Relaxed surfaces of Ti3AlGeSi4 (Cmcm)

Miller indices refer to the conventional cell with roughly a = 3.6 Å, b = 40.8 Å, c = 3.6 Å. A slab's termination, or an adsorbate's site, needn't be the most stable one. Unless it was free, the lattice is the bulk crystal's, which may come from another functional.

A (010) slab (2 Al, 2 Ge, 8 Si and 6 Ti atoms), relaxed in r2SCAN with the first 9 atoms held:
18
Lattice="3.5942 0 0 0 3.5986 0 0 0 33.0189" pbc="T T F"
Al 1.797 0.9 12.104
Ge 0 2.699 12.067
Ti 1.797 2.699 14.19
Si 0 0.9 14.668
Si 0 2.699 16.265
Ti 1.797 0.9 16.893
Si 0 0.9 18.876
Si 1.797 2.699 18.86
Ti 0 2.699 20.842
Ti 0 2.699 7.612
Si 1.797 0.9 7.699
Si 1.797 2.699 9.512
Ti 0 0.9 9.955
Si 1.797 0.9 21.49
Si 1.797 2.699 23.121
Ti 0 0.9 23.542
Al 0 2.699 25.603
Ge 1.797 0.9 25.765

A (010) slab (2 Al, 2 Ge, 8 Si and 6 Ti atoms), relaxed in r2SCAN with the first 10 atoms held:
18
Lattice="3.5942 0 0 0 3.5986 0 0 0 33.0218" pbc="T T F"
Si 0 2.699 11.599
Ti 1.797 0.9 12.104
Al 0 0.9 14.23
Ge 1.797 2.699 14.193
Ti 0 2.699 16.317
Si 1.797 0.9 16.795
Si 1.797 2.699 18.391
Ti 0 0.9 19.02
Si 1.797 0.9 21.002
Si 0 2.699 20.987
Ge 1.797 0.9 7.329
Al 0 2.699 7.43
Ti 1.797 2.699 9.493
Si 0 0.9 9.953
Ti 1.797 2.699 22.974
Si 0 0.9 23.66
Si 0 2.699 25.407
Ti 1.797 0.9 25.542

A (191) slab (10 Al, 10 Ge, 40 Si and 30 Ti atoms), relaxed in r2SCAN:
90
Lattice="5.0861 0 0 -1.2575 23.3978 0 0 0 23.9008" pbc="T T F"
Ge -0.858 16.907 7.126
Ge 0.747 8.949 7.214
Si 0.568 13.84 7.189
Si 4.488 6.034 7.333
Al 1.664 16.612 7.255
Si 1.903 21.802 7.278
Al 3.301 8.82 7.355
Si 4.339 11.82 7.454
Ti 3.104 19.377 7.529
Si 0.602 19.824 7.498
Si 1.888 1.128 7.57
Si 4.429 1.138 7.606
Si 3.192 4.025 7.644
Ti 1.799 11.456 7.569
Ti 3.088 14.172 7.581
Ti 0.621 3.504 7.656
Ti 1.936 6.325 7.738
Ti -0.647 22.183 7.798
Al -0.706 15.563 9.493
Ti 0.605 18.001 9.533
Al 0.604 7.714 9.622
Ti 4.406 10.169 9.647
Si 3.136 12.577 9.56
Ge 1.833 15.478 9.591
Si -0.656 20.353 9.555
Ti 3.154 2.249 9.726
Si 1.934 4.721 9.684
Ge 3.157 7.679 9.731
Ti 0.562 12.999 9.747
Si 3.159 18.31 9.782
Ti 1.862 20.956 9.835
Si 0.617 23.322 9.78
Si 3.16 23.307 9.778
Ti 4.447 5.182 9.889
Si 1.865 10.47 9.865
Si 0.618 2.732 10.032
Si 1.889 19.128 11.686
Si 0.613 11.366 11.789
Ti 3.151 16.709 11.762
Ti 0.62 0.985 11.889
Si 4.447 3.554 11.919
Ti 1.895 8.906 11.884
Ge -0.682 14.229 11.877
Al 1.861 14.257 11.887
Si 0.631 22.03 11.942
Ge 0.645 6.447 12.024
Al 3.188 6.419 12.013
Ti 3.153 11.77 12.016
Si 0.601 17.122 11.981
Ti -0.657 19.691 12.012
Si 3.16 22.044 11.958
Ti 1.898 3.967 12.138
Si 4.435 9.31 12.112
Si 3.16 1.548 12.215
Si -0.655 17.944 13.869
Si 3.184 10.207 14.036
Ti 0.602 15.495 14.011
Si 1.89 2.367 14.119
Si 0.631 20.767 14.123
Si 3.174 20.753 14.121
Ti 1.93 23.119 14.066
Ti 4.487 7.677 14.154
Ge 1.892 12.998 14.17
Si 3.115 15.955 14.216
Ti 1.895 18.428 14.175
Si 0.619 0.324 14.346
Ge 3.216 5.198 14.31
Si 1.912 8.1 14.341
Ti 0.642 10.507 14.254
Al -0.641 12.963 14.279
Ti 4.444 2.675 14.367
Al 0.669 5.114 14.408
Ti -0.648 21.891 16.103
Ti 3.113 14.351 16.162
Ti -0.658 17.172 16.245
Ti 1.961 6.504 16.32
Ti 3.25 9.22 16.331
Si 1.857 16.651 16.256
Si 0.62 19.539 16.294
Si 3.161 19.549 16.33
Si 4.447 0.852 16.403
Ti 1.945 1.299 16.372
Si 0.71 8.857 16.447
Al 1.748 11.856 16.546
Al 3.385 4.064 16.646
Si 0.56 14.643 16.568
Si 1.889 22.272 16.623
Si 4.481 6.836 16.712
Ge 4.302 11.727 16.687
Ge 0.82 3.769 16.775

A (151) slab (10 Al, 10 Ge, 40 Si and 30 Ti atoms), relaxed in r2SCAN:
90
Lattice="5.0861 0 0 -1.2637 21.3757 0 0 0 26.7697" pbc="T T F"
Si -0.496 11.191 7.331
Ti 2.027 11.515 7.632
Al -0.892 20.839 7.701
Ge 1.671 21.252 7.714
Si 3.255 9.278 8.033
Si 3.144 18.255 8.035
Ti 0.689 8.8 8.158
Ti 0.598 18.644 8.374
Si 1.951 6.469 8.555
Si 4.471 6.501 8.601
Si 1.799 16.283 8.685
Si 3.157 3.749 8.891
Ti -0.757 15.978 8.871
Al 0.568 13.455 8.993
Ge 3.124 13.535 8.955
Ti 0.622 4.24 9.284
Si 1.822 1.798 9.37
Ti 4.351 1.343 9.528
Si 1.981 10.444 9.871
Ti -0.596 10.912 9.959
Al 1.894 20.297 10.105
Ge -0.654 20.282 10.166
Ti 3.189 8.034 10.43
Si 0.659 8.565 10.638
Si 0.619 17.434 10.61
Ti 3.136 17.878 10.713
Si 1.892 5.786 10.983
Si 4.445 5.762 10.988
Ti 1.866 15.087 11.155
Si 0.614 2.819 11.343
Si -0.673 15.465 11.324
Ti 3.139 3.49 11.556
Ge 0.633 12.704 11.613
Al 3.172 12.672 11.587
Ti 1.865 0.551 11.939
Si 4.396 0.975 12.078
Si 4.478 9.8 12.278
Ti 1.93 10.255 12.398
Al -0.638 19.516 12.638
Ge 1.899 19.47 12.621
Ti 0.641 7.291 12.828
Si 3.189 7.896 13.004
Si 3.163 16.683 13.038
Ti 0.626 17.118 13.183
Si 1.891 5.001 13.374
Si 4.428 5.03 13.395
Ti -0.657 14.288 13.586
Si 1.892 14.723 13.731
Si 3.13 2.135 13.765
Ti 0.591 2.739 13.941
Al 0.607 11.89 14.132
Ge 3.156 11.936 14.149
Ti 3.125 21.151 14.371
Si 1.841 0.23 14.491
Si 1.923 9.055 14.692
Ti 4.454 9.479 14.83
Ti 3.179 6.541 15.214
Ge -0.664 18.702 15.156
Al 1.883 18.734 15.183
Si 0.619 7.212 15.426
Si 0.642 15.941 15.446
Ti 3.189 16.32 15.614
Si 4.427 4.245 15.787
Si 1.874 4.269 15.781
Si 0.574 1.465 16.132
Ti 1.919 13.528 16.056
Si -0.65 13.972 16.16
Ti 3.129 1.996 16.34
Ge 0.623 11.124 16.604
Al 3.161 11.109 16.665
Ti 0.565 20.494 16.811
Si 3.073 20.962 16.898
Ti 1.967 8.688 17.241
Si 4.497 8.233 17.4
Ti 0.611 5.791 17.486
Ge 1.931 17.871 17.815
Al -0.599 17.951 17.777
Si 3.162 6.281 17.878
Ti 0.726 15.428 17.899
Si 3.256 15.123 18.084
Si 1.848 3.529 18.169
Si 4.368 3.561 18.215
Ti -0.629 12.762 18.396
Ti 0.544 1.231 18.611
Si 3.063 0.752 18.736
Si 1.911 13.151 18.734
Ge 3.384 10.154 19.056
Al 0.861 10.567 19.068
Ti 3.028 19.891 19.138
Si 0.465 20.215 19.439

A (001) slab (6 Al, 6 Ge, 24 Si and 18 Ti atoms), relaxed in r2SCAN:
54
Lattice="3.5942 0 0 1.7971 20.4084 0 0 0 23.6965" pbc="T T F"
Al 3.594 16.864 7.146
Ge 3.594 3.522 7.163
Si 1.797 0.573 7.302
Ti 1.797 5.565 7.346
Si 3.594 7.45 7.288
Si 1.797 14.256 7.319
Ti 1.797 19.108 7.406
Si 1.797 10.283 7.481
Ti 3.594 12.265 7.528
Al 1.797 3.395 8.977
Ge 1.797 16.973 9.035
Ti 3.594 1.244 9.065
Si 3.594 5.945 9.107
Ti 1.797 8.211 9.111
Si 3.594 10.225 9.133
Si 1.797 12.838 9.225
Ti 3.594 14.85 9.184
Si 3.594 19.532 9.17
Si 1.797 0.806 10.914
Ge 3.594 3.365 10.89
Ti 1.797 5.497 10.904
Si 3.594 7.558 10.899
Al 3.594 16.978 10.936
Si 1.797 10.198 10.97
Ti 3.594 12.21 11.009
Si 1.797 14.445 10.994
Ti 1.797 19.117 10.98
Ti 3.594 1.292 12.717
Si 3.594 5.963 12.702
Ti 1.797 8.199 12.688
Si 3.594 10.211 12.726
Al 1.797 3.431 12.76
Si 1.797 12.85 12.798
Ti 3.594 14.912 12.793
Ge 1.797 17.043 12.807
Si 3.594 19.603 12.782
Si 1.797 0.876 14.527
Ti 1.797 5.558 14.512
Si 3.594 7.57 14.472
Si 1.797 10.184 14.563
Ti 3.594 12.198 14.585
Si 1.797 14.463 14.589
Ti 1.797 19.165 14.632
Ge 3.594 3.435 14.662
Al 3.594 17.013 14.719
Ti 1.797 8.144 16.168
Si 3.594 10.125 16.216
Ti 3.594 1.3 16.29
Si 3.594 6.153 16.378
Si 1.797 12.959 16.409
Ti 3.594 14.843 16.35
Si 3.594 19.835 16.395
Ge 1.797 16.886 16.534
Al 1.797 3.544 16.551

A (010) slab with H added as an adsorbate (8 Al, 8 Ge, 1 H, 32 Si and 24 Ti atoms), relaxed in r2SCAN with the first 36 atoms held:
73
Lattice="0 7.1972 0 -7.1884 -3.5986 0 0 0 33.0189" pbc="T T F"
Ge -5.391 -2.699 6.018
Ge -5.391 0.9 6.018
Ge -1.797 0.9 6.018
Ge -1.797 4.498 6.018
Al -3.594 -0.9 6.175
Al -3.594 2.699 6.175
Al 0 2.699 6.175
Al 0 6.298 6.175
Ti -3.594 0.9 8.237
Ti 0 0.9 8.237
Ti -3.594 4.498 8.237
Ti 0 4.498 8.237
Si -5.391 -0.9 8.661
Si -1.797 -0.9 8.661
Si -5.391 2.699 8.661
Si -1.797 2.699 8.661
Si -5.391 -2.699 10.298
Si -5.391 0.9 10.298
Si -1.797 0.9 10.298
Si -1.797 4.498 10.298
Ti -3.594 -0.9 10.927
Ti -3.594 2.699 10.927
Ti 0 2.699 10.927
Ti 0 6.298 10.927
Si -5.391 -0.9 12.909
Si -1.797 -0.9 12.909
Si -3.594 0.9 12.893
Si 0 0.9 12.893
Si -5.391 2.699 12.909
Si -1.797 2.699 12.909
Si -3.594 4.498 12.893
Si 0 4.498 12.893
Ti -5.391 -2.699 14.876
Ti -5.391 0.9 14.876
Ti -1.797 0.9 14.876
Ti -1.797 4.498 14.876
Si -3.594 -0.9 15.491
Si -3.594 2.699 15.491
Si 0 2.699 15.491
Si 0 6.297 15.491
Si -3.595 0.9 17.089
Si 0 0.9 17.089
Si -3.593 4.498 17.089
Si 0 4.498 17.091
Ti -5.392 -0.901 17.573
Ti -1.797 -0.898 17.573
Ti -5.392 2.7 17.573
Ti -1.797 2.698 17.573
Al -5.392 -2.699 19.653
Ge -3.594 -0.9 19.694
Al -5.395 0.9 19.652
Al -1.797 0.9 19.653
Ge -3.594 2.699 19.694
Ge 0 2.699 19.694
Al -1.794 4.498 19.652
Ge 0 6.298 19.694
Ti -3.607 0.9 21.789
Ti 0 0.9 21.817
Ti -3.582 4.498 21.789
Ti 0 4.498 21.802
Si -5.391 -0.893 22.253
Si -5.391 2.692 22.253
Si -1.798 2.706 22.253
Si -1.798 6.291 22.253
Si -1.857 0.9 23.987
Si -5.331 4.498 23.987
Si -5.414 0.9 24.052
Si -1.774 4.498 24.052
Ti -3.594 -0.9 24.169
Ti 0 2.633 24.221
Ti -3.594 2.699 24.169
Ti 0 6.363 24.221
H 0 0.9 25.161

A (010) slab with H added as an adsorbate (8 Al, 8 Ge, 1 H, 32 Si and 24 Ti atoms), relaxed in r2SCAN with the first 36 atoms held:
73
Lattice="0 7.1972 0 -7.1884 -3.5986 0 0 0 33.0189" pbc="T T F"
Ti -3.594 -0.9 6.362
Ti -3.594 2.699 6.362
Ti 0 2.699 6.362
Ti 0 6.298 6.362
Si -5.391 -2.699 6.45
Si -5.391 0.9 6.45
Si -1.797 0.9 6.45
Si -1.797 4.498 6.45
Si -5.391 -0.9 8.262
Si -1.797 -0.9 8.262
Si -5.391 2.699 8.262
Si -1.797 2.699 8.262
Ti -3.594 0.9 8.705
Ti 0 0.9 8.705
Ti -3.594 4.498 8.705
Ti 0 4.498 8.705
Ge -3.594 -0.9 10.817
Ge -3.594 2.699 10.817
Ge 0 2.699 10.817
Ge 0 6.298 10.817
Al -5.391 -2.699 10.854
Al -5.391 0.9 10.854
Al -1.797 0.9 10.854
Al -1.797 4.498 10.854
Ti -5.391 -0.9 12.94
Ti -1.797 -0.9 12.94
Ti -5.391 2.699 12.94
Ti -1.797 2.699 12.94
Si -3.594 0.9 13.418
Si 0 0.9 13.418
Si -3.594 4.498 13.418
Si 0 4.498 13.418
Si -3.594 -0.9 15.015
Si -3.594 2.699 15.015
Si 0 2.699 15.015
Si 0 6.298 15.015
Ti -5.391 -2.699 15.629
Ti -5.391 0.9 15.629
Ti -1.797 0.9 15.629
Ti -1.797 4.498 15.629
Si -5.391 -0.9 17.603
Si -1.797 -0.9 17.603
Si -3.594 0.9 17.626
Si 0 0.898 17.623
Si -5.392 2.699 17.603
Si -1.797 2.699 17.603
Si -3.594 4.498 17.626
Si 0 4.5 17.623
Ti -3.592 -0.9 19.579
Ti -3.597 2.699 19.579
Ti 0 2.699 19.583
Ti 0 6.298 19.578
Si -5.399 -2.692 20.246
Si -5.399 0.893 20.246
Si -1.79 0.906 20.246
Si -1.79 4.492 20.246
Si -5.38 -0.9 21.899
Si -5.406 2.699 21.857
Si -1.808 2.699 21.899
Si -1.782 6.298 21.857
Ti -3.594 0.9 22.254
Ti 0 0.928 22.332
Ti -3.594 4.498 22.254
Ti 0 4.47 22.332
Al 0 6.298 24.343
Al -3.602 -0.9 24.378
Ge -5.363 0.897 24.399
Ge -1.825 0.903 24.399
Al -3.586 2.699 24.378
Ge -5.363 4.501 24.399
Ge -1.825 4.495 24.399
Al 0 2.699 24.877
H 0 2.699 26.464
